Relaxed crystal structures

SrCa2GeS4 (Cm), relaxed in r2SCAN:
{"group": "Cm", "cell": {"a": 8.143, "b": 8.261, "c": 5.809, "beta": 89.96}, "sites": [["Ge", "2a", 0.04, 0, 0.04], ["Sr", "2a", 0.5189, 0, 0.0096], ["Ca", "4b", 0.2614, 0.2456, 0.5063], ["S", "4b", 0.2373, 0.2189, 0.0116], ["S", "2a", 0.0125, 0, 0.4623], ["S", "2a", 0.5166, 0, 0.5104]]}

SrCa2GeS4 (P3m1), relaxed in r2SCAN:
{"group": "P3m1", "cell": {"a": 8.191, "c": 10.031}, "sites": [["Ge", "1a", 0, 0, 0.044], ["Ge", "1c", "2/3", "1/3", 0.3669], ["Ge", "1b", "1/3", "2/3", 0.6923], ["Sr", "3d", 0.4993, 0.5007, 0.0052], ["Ca", "3d", 0.1657, 0.8343, 0.3442], ["Ca", "3d", 0.8322, 0.1678, 0.6657], ["S", "3d", 0.8528, 0.1472, 0.1678], ["S", "3d", 0.5177, 0.4823, 0.489], ["S", "3d", 0.1824, 0.8176, 0.8121], ["S", "1a", 0, 0, 0.5078], ["S", "1c", "2/3", "1/3", 0.8289], ["S", "1b", "1/3", "2/3", 0.187]]}

Ca2MgGeS4 (P3m1), relaxed in r2SCAN:
{"group": "P3m1", "cell": {"a": 7.836, "c": 9.635}, "sites": [["Ge", "1a", 0, 0, 0.012], ["Ge", "1c", "2/3", "1/3", 0.3546], ["Ge", "1b", "1/3", "2/3", 0.6947], ["Mg", "3d", 0.4994, 0.5006, -0.0042], ["Ca", "3d", 0.1665, 0.8335, 0.3219], ["Ca", "3d", 0.8329, 0.1671, 0.6707], ["S", "3d", 0.8406, 0.1594, 0.1383], ["S", "3d", 0.5117, 0.4883, 0.4863], ["S", "3d", 0.1826, 0.8174, 0.8325], ["S", "1a", 0, 0, 0.4976], ["S", "1c", "2/3", "1/3", 0.8485], ["S", "1b", "1/3", "2/3", 0.1468]]}

Sr2SnGeS4 (Cm), relaxed in r2SCAN:
{"group": "Cm", "cell": {"a": 8.341, "b": 8.645, "c": 5.972, "beta": 86.84}, "sites": [["Ge", "2a", 0.025, 0, 0.025], ["Sn", "2a", 0.4625, 0, -0.0044], ["Sr", "4b", 0.2238, 0.2518, 0.485], ["S", "4b", 0.2249, 0.2068, -0.009], ["S", "2a", -0.0191, 0, 0.4314], ["S", "2a", 0.4729, 0, 0.4315]]}

SrCa2GeS4 (P31), relaxed in r2SCAN:
{"group": "P3_1", "cell": {"a": 8.202, "c": 10.008}, "sites": [["Ge", "3a", 0.3377, 0.0054, 0.029], ["Sr", "3a", 0.8319, 0.0003, 0.0021], ["Ca", "3a", 0.3371, 0.504, -0.0023], ["Ca", "3a", 0.8329, 0.5018, 0.001], ["S", "3a", 0.6297, 0.1542, 0.1566], ["S", "3a", 0.1942, 0.1592, 0.1511], ["S", "3a", 0.1887, 0.7018, 0.1461], ["S", "3a", 0.6561, 0.6566, 0.1698]]}

Ca2SnGeS4 (P31), relaxed in r2SCAN:
{"group": "P3_1", "cell": {"a": 8.168, "c": 9.841}, "sites": [["Ge", "3a", 0.3373, 0.0045, 0.027], ["Sn", "3a", 0.8303, -0.0065, -0.0003], ["Ca", "3a", 0.3334, 0.4989, -0.0029], ["Ca", "3a", 0.8326, 0.5003, 0.0051], ["S", "3a", 0.6309, 0.152, 0.1554], ["S", "3a", 0.1929, 0.1559, 0.1536], ["S", "3a", 0.1868, 0.7016, 0.1508], ["S", "3a", 0.6577, 0.6579, 0.1689]]}

Ca2SnGeS4 (Cm), relaxed in r2SCAN:
{"group": "Cm", "cell": {"a": 8.035, "b": 8.179, "c": 5.741, "beta": 89.69}, "sites": [["Ge", "2a", 0.025, 0, 0.02], ["Sn", "2a", 0.4929, 0, -0.0002], ["Ca", "4b", 0.2448, 0.249, 0.4878], ["S", "4b", 0.2287, 0.2225, -0.0073], ["S", "2a", -0.0027, 0, 0.4459], ["S", "2a", 0.496, 0, 0.4731]]}

SrCa2GeS4 (P21/c), relaxed in r2SCAN:
{"group": "P2_1/c", "cell": {"a": 22.942, "b": 5.826, "c": 5.81, "beta": 88.71}, "sites": [["Ge", "4e", 0.0643, 0.0245, 0.2793], ["S", "4e", 0.0578, 0.4241, 0.1876], ["Sr", "4e", 0.185, 0.5021, 0.2773], ["S", "4e", 0.1888, 0.0037, 0.278], ["Ca", "4e", 0.3152, 0.0013, 0.2666], ["S", "4e", 0.3154, 0.5013, 0.2664], ["Ca", "4e", 0.4384, 0.5004, 0.2555], ["S", "4e", 0.4383, 0.0005, 0.2555]]}

Ca3GeS4 (Fmm2), relaxed in r2SCAN:
{"group": "Fmm2", "cell": {"a": 8.052, "b": 11.352, "c": 8.032}, "sites": [["Ca", "4a", 0, 0, 0], ["Ca", "8b", 0.25, 0.25, 0.2492], ["Ge", "4a", 0, 0, 0.4712], ["S", "8c", 0, 0.249, 0.9973], ["S", "8d", 0.225, 0, 0.2724]]}

SrCa2GeS4 (Pm), relaxed in r2SCAN:
{"group": "Pm", "cell": {"a": 14.173, "b": 8.191, "c": 10.038, "beta": 90.01}, "sites": [["Ge", "1a", 0, 0, 0.044], ["Ge", "1a", 0.3347, 0, 0.3662], ["Ge", "1a", 0.6691, 0, 0.6899], ["Ge", "1b", 0.4888, 0.5, 0.0195], ["Ge", "1b", 0.8172, 0.5, 0.3528], ["Ge", "1b", 0.1492, 0.5, 0.6782], ["Sr", "1a", 0.5031, 0, 0.004], ["Sr", "1b", 0.002, 0.5, 0.0067], ["Sr", "2c", 0.2536, 0.251, 0.0061], ["Sr", "2c", 0.7507, 0.2494, 0.0041], ["Ca", "1a", 0.8364, 0, 0.3444], ["Ca", "1b", 0.338, 0.5, 0.3413], ["Ca", "2c", 0.0859, 0.248, 0.3434], ["Ca", "2c", 0.5873, 0.2516, 0.3448], ["Ca", "1a", 0.1702, 0, 0.6652], ["Ca", "1b", 0.6699, 0.5, 0.6655], ["Ca", "2c", 0.4196, 0.2488, 0.6662], ["Ca", "2c", 0.9202, 0.2513, 0.6674], ["S", "1a", 0.1486, 0, 0.1658], ["S", "1a", 0.4842, 0, 0.4868], ["S", "1a", 0.8197, 0, 0.8107], ["S", "1b", 0.6835, 0.5, 0.2001], ["S", "1b", 0.0183, 0.5, 0.5208], ["S", "1b", 0.3615, 0.5, 0.853], ["S", "2c", 0.9277, 0.2216, 0.1691], ["S", "2c", 0.4307, 0.2819, 0.1624], ["S", "2c", 0.2617, 0.2244, 0.489], ["S", "2c", 0.7604, 0.2751, 0.4907], ["S", "2c", 0.0916, 0.2719, 0.8138], ["S", "2c", 0.5939, 0.2254, 0.81], ["S", "1a", 0.0025, 0, 0.5071], ["S", "1b", 0.5021, 0.5, 0.5063], ["S", "1a", 0.3351, 0, 0.8274], ["S", "1b", 0.8354, 0.5, 0.8282], ["S", "1a", 0.6689, 0, 0.1859], ["S", "1b", 0.169, 0.5, 0.1858]]}
